Relaxed structures: F-43m InAs(110) on P63mc BeO(11-20)

3 cells of InAs(110) on 4 of BeO(11-20), with [1-10] along [0001]; the film is strained by +2.0% and +1.4% in the plane and −1.2% along its normal. The learned potential PET-MAD placed the film on the substrate, for up to three pairs of terminations. DFT then relaxed up to 6 Å on each side of the interface, with the rest of the substrate held and the rest of the film rigid, and the same atoms of each slab alone.

The interface (33 As, 96 Be, 33 In and 96 O atoms), relaxed in r2SCAN+rVV10:
258
Lattice="4.3662 0 0 0 18.6278 0 0 0 53.76" pbc="T T F"
O 2.756 0.756 7.411
O 0.573 3.904 7.411
O 2.756 5.413 7.411
O 0.573 8.561 7.411
O 2.756 10.07 7.411
O 0.573 13.218 7.411
O 2.756 14.727 7.411
O 0.573 17.875 7.411
Be 4.259 0.61 7.592
Be 2.075 4.052 7.592
Be 4.259 5.266 7.592
Be 2.075 8.709 7.592
Be 4.259 9.924 7.592
Be 2.075 13.366 7.592
Be 4.259 14.58 7.592
Be 2.075 18.023 7.592
O 0.538 1.551 8.707
Be 2.186 1.57 8.675
Be 0.002 3.09 8.675
O 2.72 3.108 8.706
O 0.538 6.208 8.707
Be 2.186 6.227 8.675
Be 0.002 7.746 8.675
O 2.72 7.766 8.706
O 0.538 10.865 8.707
Be 2.186 10.884 8.675
Be 0.002 12.403 8.675
O 2.72 12.422 8.706
O 0.538 15.522 8.707
Be 2.186 15.541 8.675
Be 0.002 17.06 8.675
O 2.72 17.079 8.706
O 2.716 0.781 10.064
Be 4.362 0.772 10.08
O 0.533 3.877 10.065
Be 2.179 3.886 10.08
O 2.716 5.438 10.064
Be 4.362 5.429 10.08
O 0.533 8.534 10.065
Be 2.179 8.543 10.08
O 2.716 10.095 10.064
Be 4.362 10.086 10.08
O 0.533 13.19 10.065
Be 2.179 13.2 10.08
Be 4.362 14.743 10.08
O 2.716 14.752 10.064
O 0.533 17.848 10.065
Be 2.179 17.857 10.08
O 0.533 1.552 11.402
Be 2.183 1.552 11.402
Be 0 3.105 11.402
O 2.716 3.105 11.402
O 0.533 6.209 11.402
Be 2.183 6.209 11.402
Be 0 7.762 11.402
O 2.716 7.762 11.402
O 0.533 10.866 11.402
Be 2.183 10.866 11.402
Be 0 12.418 11.402
O 2.716 12.418 11.402
O 0.533 15.523 11.402
Be 2.183 15.523 11.402
Be 0 17.076 11.402
O 2.716 17.076 11.402
Be 0 0.776 12.746
O 2.716 0.776 12.746
O 0.533 3.881 12.746
Be 2.183 3.881 12.746
Be 0 5.433 12.746
O 2.716 5.433 12.746
O 0.533 8.538 12.746
Be 2.183 8.538 12.746
Be 0 10.09 12.746
O 2.716 10.09 12.746
O 0.533 13.195 12.746
Be 2.183 13.195 12.746
Be 0 14.747 12.746
O 2.716 14.747 12.746
O 0.533 17.852 12.746
Be 2.183 17.852 12.746
O 0.533 1.552 14.091
Be 2.183 1.552 14.091
Be 0 3.105 14.091
O 2.716 3.105 14.091
O 0.533 6.209 14.091
Be 2.183 6.209 14.091
Be 0 7.762 14.091
O 2.716 7.762 14.091
O 0.533 10.866 14.091
Be 2.183 10.866 14.091
Be 0 12.418 14.091
O 2.716 12.418 14.091
O 0.533 15.523 14.091
Be 2.183 15.523 14.091
Be 0 17.076 14.091
O 2.716 17.076 14.091
Be 0 0.776 15.435
O 2.716 0.776 15.435
O 0.533 3.881 15.435
Be 2.183 3.881 15.435
Be 0 5.433 15.435
O 2.716 5.433 15.435
O 0.533 8.538 15.435
Be 2.183 8.538 15.435
Be 0 10.09 15.435
O 2.716 10.09 15.435
O 0.533 13.195 15.435
Be 2.183 13.195 15.435
Be 0 14.747 15.435
O 2.716 14.747 15.435
O 0.533 17.852 15.435
Be 2.183 17.852 15.435
O 0.533 1.552 16.779
Be 2.183 1.552 16.779
Be 0 3.105 16.779
O 2.716 3.105 16.779
O 0.533 6.209 16.779
Be 2.183 6.209 16.779
Be 0 7.762 16.779
O 2.716 7.762 16.779
O 0.533 10.866 16.779
Be 2.183 10.866 16.779
Be 0 12.418 16.779
O 2.716 12.418 16.779
O 0.533 15.523 16.779
Be 2.183 15.523 16.779
Be 0 17.076 16.779
O 2.716 17.076 16.779
O 2.716 0.778 18.12
Be 4.365 0.785 18.125
O 0.532 3.882 18.132
Be 2.182 3.881 18.134
Be 0.001 5.433 18.137
O 2.717 5.435 18.127
O 0.534 8.534 18.128
Be 2.183 8.532 18.13
Be 0.002 10.084 18.123
O 2.719 10.088 18.119
O 0.535 13.194 18.116
Be 2.184 13.194 18.122
Be 0 14.745 18.111
O 2.719 14.743 18.113
O 0.534 17.857 18.114
Be 2.183 17.858 18.123
Be 2.178 1.563 19.449
Be 2.184 10.866 19.441
Be 0.002 12.413 19.441
O 0.535 15.523 19.43
Be 2.181 15.529 19.431
Be 0 17.078 19.434
O 0.53 1.554 19.46
O 2.712 3.114 19.473
Be 4.362 3.111 19.483
O 0.532 6.203 19.482
Be 2.182 6.207 19.462
O 2.715 7.767 19.472
Be 4.365 7.755 19.47
O 0.536 10.862 19.455
O 2.718 12.423 19.464
O 2.715 17.079 19.463
O 2.715 0.774 20.815
Be 4.364 0.773 20.848
O 2.714 5.436 20.846
O 0.536 8.544 20.844
O 2.725 10.099 20.82
O 0.54 13.205 20.808
Be 0.009 14.742 20.811
O 2.728 14.753 20.805
O 0.532 17.856 20.803
O 0.528 3.874 20.869
Be 2.18 3.889 20.885
Be 0.001 5.416 20.896
Be 2.187 8.554 20.87
Be 0.008 10.079 20.853
Be 2.189 13.219 20.853
Be 2.18 17.877 20.853
Be 2.063 1.705 21.939
Be 2.066 6.389 21.946
Be 2.081 11.044 21.918
Be 4.262 12.285 21.936
Be 2.086 15.691 21.916
Be 4.26 16.927 21.918
Be 4.267 7.633 22.02
O 0.584 15.571 22.027
O 0.566 1.537 22.111
Be 4.274 2.944 22.076
O 2.741 3.059 22.129
O 2.749 7.746 22.127
O 0.58 10.929 22.087
O 2.757 12.407 22.133
O 2.753 17.061 22.138
O 0.567 6.247 22.153
As 0.31 3.438 24.78
As 0.28 9.394 24.766
As 0.224 15.511 24.924
In 2.494 4.669 25.498
In 2.464 10.707 25.454
In 2.412 16.851 25.479
In 0.275 1.878 26.954
As 2.453 0.335 27.051
In 0.269 8.098 27.077
As 2.454 6.596 27.23
As 2.441 12.684 27.177
In 0.255 14.217 27.192
As 0.266 3.366 29.206
In 2.458 17.398 29.247
In 2.449 4.911 29.299
As 0.269 9.608 29.271
In 2.451 11.12 29.313
As 0.274 15.847 29.285
As 2.452 0.314 31.394
In 0.27 1.841 31.394
As 2.452 6.523 31.394
In 0.27 8.051 31.394
As 2.452 12.732 31.394
In 0.27 14.26 31.394
As 0.269 3.419 33.52
In 2.453 4.946 33.52
As 0.269 9.628 33.52
In 2.453 11.155 33.52
As 0.269 15.837 33.52
In 2.453 17.365 33.52
As 2.452 0.314 35.646
In 0.27 1.841 35.646
As 2.452 6.523 35.646
In 0.27 8.051 35.646
As 2.452 12.732 35.646
In 0.27 14.26 35.646
As 0.269 3.419 37.772
In 2.453 4.946 37.772
As 0.269 9.628 37.772
In 2.453 11.155 37.772
As 0.269 15.837 37.772
In 2.453 17.365 37.772
As 2.452 0.314 39.897
In 0.27 1.841 39.897
As 2.452 6.523 39.897
In 0.27 8.051 39.897
As 2.452 12.732 39.897
In 0.27 14.26 39.897
As 0.272 3.39 42.041
In 2.456 4.929 41.989
As 0.272 9.6 42.041
In 2.456 11.138 41.989
As 0.272 15.809 42.041
In 2.456 17.347 41.989
As 2.455 0.33 44.121
As 2.455 6.539 44.121
As 2.455 12.748 44.121
In 0.274 1.849 44.223
In 0.274 8.058 44.223
In 0.274 14.268 44.223
In 2.451 4.514 45.769
In 2.451 10.724 45.769
In 2.451 16.933 45.769
As 0.268 3.238 46.491
As 0.268 9.448 46.491
As 0.268 15.657 46.491

The strained slab of F-43m InAs(110) alone (33 As and 33 In atoms), relaxed in r2SCAN+rVV10:
66
Lattice="4.3662 0 0 0 18.6278 0 0 0 35.84" pbc="T T F"
As 0.268 3.227 7.077
As 0.267 9.438 7.075
As 0.268 15.648 7.074
In 2.452 4.503 7.796
In 2.449 10.714 7.797
In 2.45 16.923 7.796
In 0.273 1.84 9.345
In 0.273 8.05 9.343
In 0.273 14.26 9.342
As 2.455 0.319 9.445
As 2.455 6.528 9.443
As 2.454 12.739 9.444
As 0.272 3.382 11.527
As 0.272 9.591 11.527
As 0.272 15.8 11.527
In 2.455 4.92 11.578
In 2.455 11.13 11.578
In 2.456 17.338 11.579
As 2.452 0.306 13.669
In 0.27 1.833 13.669
As 2.452 6.515 13.669
In 0.27 8.042 13.669
As 2.452 12.724 13.669
In 0.27 14.252 13.669
As 0.269 3.41 15.795
In 2.453 4.938 15.795
As 0.269 9.62 15.795
In 2.453 11.147 15.795
As 0.269 15.829 15.795
In 2.453 17.356 15.795
As 2.452 0.306 17.921
In 0.27 1.833 17.921
As 2.452 6.515 17.921
In 0.27 8.042 17.921
As 2.452 12.724 17.921
In 0.27 14.252 17.921
As 0.269 3.41 20.047
In 2.453 4.938 20.047
As 0.269 9.62 20.047
In 2.453 11.147 20.047
As 0.269 15.829 20.047
In 2.453 17.356 20.047
As 2.452 0.306 22.172
In 0.27 1.833 22.172
As 2.452 6.515 22.172
In 0.27 8.042 22.172
As 2.452 12.724 22.172
In 0.27 14.252 22.172
As 0.272 3.382 24.317
In 2.455 4.92 24.264
As 0.272 9.591 24.317
In 2.455 11.13 24.264
As 0.272 15.801 24.317
In 2.455 17.339 24.264
As 2.455 0.321 26.396
As 2.455 6.531 26.396
As 2.455 12.74 26.396
In 0.274 1.841 26.498
In 0.274 8.05 26.498
In 0.274 14.259 26.498
In 2.451 4.506 28.044
In 2.451 10.715 28.044
In 2.451 16.925 28.044
As 0.268 3.23 28.766
As 0.268 9.439 28.766
As 0.268 15.649 28.766
